Relaxed structures: I4/mmm MoSi2(110) on I-42d ZnSiAs2(110)

7 cells of MoSi2(110) on 3 of ZnSiAs2(110), with [001] along [1-10]; the film is strained by +3.3% and +1.2% in the plane and −0.5% along its normal. The learned potential PET-MAD placed the film on the substrate, for up to three pairs of terminations. DFT then relaxed up to 6 Å on each side of the interface, with the rest of the substrate held and the rest of the film rigid, and the same atoms of each slab alone.

The interface (72 As, 42 Mo, 120 Si and 36 Zn atoms), relaxed in r2SCAN+rVV10:
270
Lattice="4.6433 6.4012 0 -15.5586 6.4012 0 0 0 50.4" pbc="T T F"
As -5.364 3.942 7.438
As 1.37 3.942 7.438
As -7.455 10.343 7.438
As -1.009 0.596 7.742
As -9.833 6.998 7.742
As -3.099 6.998 7.742
Zn -0.705 3.013 8.237
Zn -9.53 9.414 8.237
Zn -2.796 9.414 8.237
Si -11.905 6.024 8.259
Si -5.171 6.024 8.259
Si 1.563 6.024 8.259
Zn -4.47 3.272 9.681
Zn 2.264 3.272 9.681
As -13.288 7.196 9.733
As -6.554 7.196 9.733
As 0.18 7.196 9.733
Zn -6.561 9.673 9.681
Si -15.523 6.389 9.769
Si -8.789 6.389 9.769
Si -2.055 6.389 9.769
As -8.876 4.024 9.875
As -2.142 4.024 9.875
As -10.967 10.425 9.875
As -1.049 0.818 11.727
As -9.873 7.219 11.727
As -3.14 7.219 11.727
Si -1.048 3.183 11.788
As -5.544 3.961 11.804
As 1.19 3.961 11.804
Zn -12.174 6.41 11.791
Zn -5.44 6.41 11.791
Zn 1.294 6.41 11.791
Si -9.873 9.584 11.788
Si -3.139 9.584 11.788
As -7.635 10.363 11.804
As -8.912 3.96 13.701
As -2.178 3.96 13.701
As -11.002 10.362 13.701
Zn 0 0 13.751
Si -4.412 3.201 13.751
Si 2.322 3.201 13.751
Zn -8.825 6.401 13.751
Zn -2.091 6.401 13.751
As -13.265 7.242 13.801
As -6.531 7.242 13.801
As 0.203 7.242 13.801
Si -6.503 9.602 13.751
Zn -7.779 3.201 15.728
Zn -1.045 3.201 15.728
As -5.486 4.041 15.678
As 1.248 4.041 15.678
Si -12.192 6.401 15.728
Si -5.458 6.401 15.728
Si 1.276 6.401 15.728
Zn -9.87 9.602 15.728
As -7.577 10.442 15.678
As -1.132 0.76 15.778
As -9.957 7.161 15.778
As -3.223 7.161 15.778
Si 0 0 17.705
Zn -4.412 3.201 17.705
Zn 2.322 3.201 17.705
Si -8.825 6.401 17.705
Si -2.091 6.401 17.705
As -13.324 7.161 17.655
As -6.59 7.161 17.655
As 0.144 7.161 17.655
Zn -6.503 9.602 17.705
As -8.853 4.041 17.755
As -2.119 4.041 17.755
As -10.944 10.442 17.755
As -1.074 0.841 19.632
As -9.898 7.242 19.632
As -3.164 7.242 19.632
Si -7.779 3.201 19.682
Si -1.045 3.201 19.682
As -5.545 3.96 19.732
As 1.189 3.96 19.732
Zn -12.192 6.401 19.682
Zn -5.458 6.401 19.682
Zn 1.276 6.401 19.682
Si -9.87 9.602 19.682
As -7.635 10.362 19.732
As -8.912 3.96 21.609
As -2.178 3.96 21.609
As -11.002 10.362 21.609
Zn 0 0 21.659
Si -4.412 3.201 21.659
Si 2.322 3.201 21.659
Zn -8.825 6.401 21.659
Zn -2.091 6.401 21.659
As -13.265 7.242 21.709
As -6.531 7.242 21.709
As 0.203 7.242 21.709
Si -6.503 9.602 21.659
Zn -7.779 3.201 23.636
Zn -1.045 3.201 23.636
As -5.486 4.041 23.586
As 1.248 4.041 23.586
Si -12.192 6.401 23.636
Si -5.458 6.401 23.636
Si 1.276 6.401 23.636
Zn -9.87 9.602 23.636
As -7.577 10.442 23.586
As -1.132 0.76 23.686
As -9.957 7.161 23.686
As -3.223 7.161 23.686
As 0.105 7.199 25.523
Zn -4.482 3.225 25.637
As -2.191 4.056 25.603
Si -2.1 6.406 25.598
As -13.305 7.145 25.583
As -6.592 7.152 25.565
Zn -13.232 9.586 25.594
Zn -6.46 9.591 25.589
Si -10.914 12.774 25.596
As -8.815 4.05 25.716
Si -8.832 6.421 25.657
As -10.954 10.422 25.665
Si -0.998 3.217 27.427
As -1.136 0.875 27.452
As 1.162 4.069 27.534
Zn -5.429 6.205 27.457
As -3.219 7.237 27.491
Zn -12.087 6.326 27.555
Zn 1.201 6.496 27.557
Si -9.858 9.704 27.622
As -7.623 10.315 27.605
As -9.832 7.293 27.681
Si -3.164 9.601 27.71
As -5.511 3.816 27.774
Si 2.11 3.088 29.446
As -2.005 3.798 29.441
As -9.218 4.128 29.426
Zn -0.032 0.226 29.473
Si -4.202 2.824 29.539
As -13.23 7.222 29.476
As -11.25 10.473 29.528
Zn -2.719 6.171 29.595
As -5.951 7.177 29.635
Si -6.801 9.435 29.647
Zn -8.535 6.614 29.67
As -0.116 6.866 29.709
Si 1.029 5.922 31.632
Si -10.743 9.576 31.695
Si 0.478 1.39 31.765
Si -2.142 1.64 31.795
Mo -4.901 2.12 31.827
Si 1.994 3.564 31.77
Mo -0.714 3.821 31.833
Si -6.004 4.45 31.798
Si -11.261 5.157 31.837
Mo 3.601 5.705 31.835
Mo -4.4 6.623 31.848
Si -7.051 6.872 31.844
Si -9.822 7.251 31.781
Si -2.822 8.77 31.786
Mo -8.082 9.382 31.839
Si -3.381 4.218 31.881
Mo -8.6 4.761 31.854
Si -1.767 6.296 31.887
Mo -12.384 7.46 31.949
Si -5.462 9.063 31.941
Si -9.233 11.748 31.86
Si -0.289 0.33 34.002
Mo 1.257 2.503 34.027
Si -1.397 2.8 34.004
Si -4.08 3.087 34.05
Si 2.826 4.646 34.011
Si 0.111 4.924 33.988
Si -5.163 5.564 34.03
Mo 1.663 7.06 34.025
Si -3.636 7.662 34.028
Si -8.933 8.301 34.03
Si -11.641 8.6 34.046
Si -7.402 10.415 34.029
Mo -6.738 3.424 34.07
Mo -2.53 5.237 34.086
Si -7.841 5.848 34.078
Mo -10.453 6.153 34.077
Si -13.157 6.46 34.054
Si -0.967 7.385 34.052
Mo -6.293 7.984 34.074
Si -4.728 10.156 34.074
Mo -10.07 10.705 34.054
Si 0.495 1.442 36.281
Si -2.187 1.716 36.27
Mo -4.839 2.038 36.297
Si 2.022 3.549 36.267
Mo -0.625 3.86 36.289
Si -3.28 4.182 36.297
Si -5.96 4.468 36.296
Mo -8.612 4.782 36.31
Si -11.272 5.103 36.294
Mo 3.585 5.698 36.282
Si 0.932 6.007 36.276
Si -1.751 6.289 36.295
Mo -4.406 6.612 36.303
Si -7.054 6.935 36.306
Si -9.741 7.22 36.294
Mo -12.401 7.525 36.297
Si -2.848 8.755 36.297
Si -5.529 9.036 36.301
Mo -8.182 9.359 36.301
Si -10.84 9.673 36.289
Si -9.316 11.777 36.284
Si -0.297 0.349 38.538
Mo 1.267 2.494 38.537
Si -1.38 2.816 38.538
Si -4.079 3.093 38.538
Mo -6.728 3.408 38.537
Si 2.833 4.645 38.538
Si 0.133 4.922 38.538
Mo -2.515 5.237 38.537
Si -5.162 5.559 38.538
Si -7.861 5.836 38.538
Mo -10.509 6.152 38.537
Si -13.157 6.474 38.538
Mo 1.698 7.066 38.537
Si -0.949 7.388 38.538
Si -3.649 7.665 38.538
Mo -6.297 7.981 38.537
Si -8.944 8.303 38.538
Si -11.643 8.579 38.538
Si -4.731 10.132 38.538
Si -7.43 10.408 38.538
Mo -10.079 10.724 38.537
Mo -4.834 2.037 40.749
Mo -0.621 3.865 40.749
Mo -8.616 4.78 40.749
Mo 3.591 5.694 40.749
Mo -4.404 6.609 40.749
Mo -12.398 7.523 40.749
Mo -8.186 9.352 40.749
Si 0.506 1.443 40.79
Si -2.179 1.721 40.788
Si 2.033 3.55 40.788
Si -3.276 4.186 40.79
Si -5.962 4.464 40.788
Si -11.27 5.1 40.79
Si 0.937 6.015 40.79
Si -1.749 6.293 40.788
Si -7.058 6.929 40.79
Si -9.743 7.207 40.788
Si -2.845 8.758 40.79
Si -5.531 9.036 40.788
Si -10.839 9.673 40.79
Si -9.313 11.78 40.788
Mo 1.275 2.494 42.914
Mo -6.719 3.409 42.914
Mo -2.507 5.237 42.914
Mo -10.501 6.152 42.914
Mo 1.706 7.066 42.914
Mo -6.289 7.981 42.914
Mo -10.071 10.724 42.914
Si -0.292 0.337 42.998
Si -1.373 2.821 42.999
Si -4.074 3.08 42.998
Si 2.839 4.65 42.999
Si 0.139 4.909 42.998
Si -5.155 5.565 42.999
Si -7.856 5.823 42.998
Si -13.15 6.479 42.999
Si -0.943 7.394 42.999
Si -3.643 7.652 42.998
Si -8.937 8.308 42.999
Si -11.638 8.567 42.998
Si -4.725 10.137 42.999
Si -7.425 10.396 42.998

The strained slab of I4/mmm MoSi2(110) alone (42 Mo and 84 Si atoms), relaxed in r2SCAN+rVV10:
126
Lattice="4.6433 6.4012 0 -15.5586 6.4012 0 0 0 25.6" pbc="T T F"
Si 0.482 1.465 7.195
Si -2.221 1.705 7.195
Si 1.992 3.534 7.195
Si -3.3 4.208 7.195
Si -6.002 4.449 7.195
Si -11.294 5.123 7.195
Si 0.913 6.038 7.195
Si -1.79 6.278 7.195
Si -7.082 6.952 7.195
Si -9.785 7.192 7.195
Si -2.869 8.781 7.195
Si -5.572 9.021 7.195
Si -10.864 9.695 7.195
Si -9.354 11.764 7.195
Mo -4.867 2.042 7.27
Mo -0.654 3.871 7.27
Mo -8.649 4.786 7.27
Mo 3.558 5.7 7.27
Mo -4.436 6.615 7.27
Mo -12.431 7.529 7.27
Mo -8.218 9.358 7.27
Si -0.326 0.344 9.406
Mo 1.236 2.499 9.445
Si -1.414 2.825 9.406
Si -4.108 3.087 9.406
Mo -6.758 3.414 9.445
Si 2.799 4.654 9.406
Si 0.105 4.916 9.406
Mo -2.546 5.243 9.445
Si -5.196 5.568 9.406
Si -7.889 5.831 9.406
Mo -10.54 6.157 9.445
Si -13.191 6.483 9.406
Mo 1.667 7.072 9.445
Si -0.983 7.397 9.406
Si -3.677 7.66 9.406
Mo -6.328 7.986 9.445
Si -8.978 8.312 9.406
Si -11.672 8.574 9.406
Si -4.765 10.141 9.406
Si -7.459 10.403 9.406
Mo -10.11 10.729 9.445
Si 0.469 1.441 11.672
Si -2.21 1.727 11.672
Mo -4.867 2.042 11.673
Si 2.003 3.556 11.672
Mo -0.655 3.871 11.673
Si -3.313 4.184 11.672
Si -5.992 4.471 11.672
Mo -8.649 4.785 11.673
Si -11.308 5.098 11.672
Mo 3.558 5.7 11.673
Si 0.899 6.013 11.672
Si -1.779 6.3 11.672
Mo -4.437 6.614 11.673
Si -7.095 6.928 11.672
Si -9.774 7.214 11.672
Mo -12.431 7.529 11.673
Si -2.883 8.756 11.672
Si -5.561 9.043 11.672
Mo -8.219 9.358 11.673
Si -10.877 9.671 11.672
Si -9.343 11.786 11.672
Si -0.33 0.353 13.916
Mo 1.235 2.497 13.915
Si -1.413 2.819 13.916
Si -4.112 3.096 13.916
Mo -6.76 3.412 13.915
Si 2.8 4.648 13.916
Si 0.101 4.925 13.916
Mo -2.547 5.241 13.915
Si -5.195 5.563 13.916
Si -7.894 5.84 13.916
Mo -10.542 6.155 13.915
Si -13.189 6.477 13.916
Mo 1.665 7.07 13.915
Si -0.982 7.392 13.916
Si -3.681 7.669 13.916
Mo -6.329 7.984 13.915
Si -8.977 8.306 13.916
Si -11.676 8.583 13.916
Si -4.764 10.135 13.916
Si -7.463 10.412 13.916
Mo -10.111 10.728 13.915
Mo -4.867 2.04 16.127
Mo -0.654 3.869 16.127
Mo -8.649 4.783 16.127
Mo 3.559 5.698 16.127
Mo -4.436 6.612 16.127
Mo -12.431 7.527 16.127
Mo -8.218 9.356 16.127
Si 0.474 1.446 16.168
Si -2.212 1.724 16.166
Si 2.001 3.553 16.166
Si -3.308 4.189 16.168
Si -5.994 4.468 16.166
Si -11.303 5.104 16.168
Si 0.905 6.018 16.168
Si -1.781 6.296 16.166
Si -7.09 6.933 16.168
Si -9.776 7.211 16.166
Si -2.877 8.762 16.168
Si -5.563 9.04 16.166
Si -10.872 9.676 16.168
Si -9.345 11.783 16.166
Mo 1.243 2.498 18.292
Mo -6.752 3.412 18.292
Mo -2.539 5.241 18.292
Mo -10.534 6.155 18.292
Mo 1.673 7.07 18.292
Mo -6.321 7.984 18.292
Mo -10.103 10.728 18.292
Si -0.325 0.34 18.375
Si -1.406 2.825 18.377
Si -4.106 3.083 18.375
Si 2.807 4.654 18.377
Si 0.106 4.912 18.375
Si -5.188 5.568 18.377
Si -7.888 5.827 18.375
Si -13.182 6.483 18.377
Si -0.975 7.397 18.377
Si -3.676 7.656 18.375
Si -8.97 8.312 18.377
Si -11.67 8.57 18.375
Si -4.757 10.141 18.377
Si -7.458 10.399 18.375
